Relaxed point defects in GaF3 (Cmcm)

Each is one defect in a periodic cell, named by the atoms that it adds and removes. Nearby atoms may have rearranged, and its site needn't be the most stable one. Unless it was free, the lattice is the bulk crystal's, which may come from another functional.

One interstitial Ag atom (AgF54Ga18, net moment 0.8 μB), relaxed in r2SCAN with the lattice free:
73
Lattice="3.6102 6.1775 7.2972 3.6102 -6.1775 7.2972 0 0 -21.8916" pbc="T T T"
F 1.338 -1.272 -18.593
F 1.341 1.299 -17.912
F 2.091 -2.665 -16.43
F 1.341 1.299 -14.945
Ga 1.809 -3.069 -14.603
F 1.339 -1.272 -14.265
F 3.612 -2.659 -14.233
F 3.607 -5.657 -12.779
F 2.094 2.687 -12.776
F 3.609 -2.651 -11.326
F 1.346 -1.271 -11.292
Ga 3.609 -6.162 -10.954
Ga 1.802 -3.081 -10.959
F 1.353 1.291 -10.612
F 3.609 2.665 -10.58
F 2.097 -2.655 -9.13
F 5.121 -2.655 -9.132
Ag 3.609 0.025 -9.131
F 3.609 5.685 -9.131
F 5.865 1.291 -7.65
F 3.609 2.665 -7.682
F 1.353 1.291 -7.649
Ga 3.609 -6.162 -7.308
Ga 1.801 -3.081 -7.3
Ga 5.416 -3.081 -7.303
F 1.346 -1.271 -6.97
F 5.871 -1.271 -6.97
F 3.609 -2.651 -6.936
F 3.611 -5.657 -5.483
F 2.094 2.686 -5.482
F 5.124 2.687 -5.486
F 3.606 -2.659 -4.029
F 1.344 -1.277 -3.999
F 5.878 -1.272 -3.997
Ga 1.802 -3.078 -3.655
Ga 5.409 -3.069 -3.659
Ga 0.007 0.01 -3.66
F 1.341 1.299 -3.319
F 5.876 1.299 -3.317
F 3.609 2.681 -3.287
F 2.092 -2.664 -1.833
F 5.127 -2.665 -1.832
F 3.61 5.686 -1.835
F 3.61 2.681 -0.383
F 1.34 1.299 -0.35
F 5.877 1.299 -0.35
Ga 1.802 -3.078 -0.01
Ga 5.409 -3.069 -0.004
Ga 0.007 0.01 -0.005
F 1.344 -1.276 0.333
F 5.88 -1.272 0.331
F 3.607 -2.659 0.363
F 3.609 -5.657 1.815
F 2.095 2.685 1.811
F 5.123 2.685 1.818
F 3.611 -2.659 3.266
F 5.874 -1.276 3.297
Ga 1.809 -3.069 3.634
Ga 5.416 -3.078 3.64
Ga 7.211 0.01 3.635
F 5.878 1.299 3.98
F 3.608 2.681 4.013
F 5.126 -2.664 5.463
F 3.608 5.686 5.464
F 5.877 1.299 6.948
F 3.609 2.681 6.916
Ga 5.416 -3.078 7.285
Ga 7.211 0.01 7.29
F 5.874 -1.277 7.629
F 5.124 2.686 9.112
F 5.872 -1.271 10.6
Ga 5.417 -3.081 10.93
F 5.865 1.291 11.278
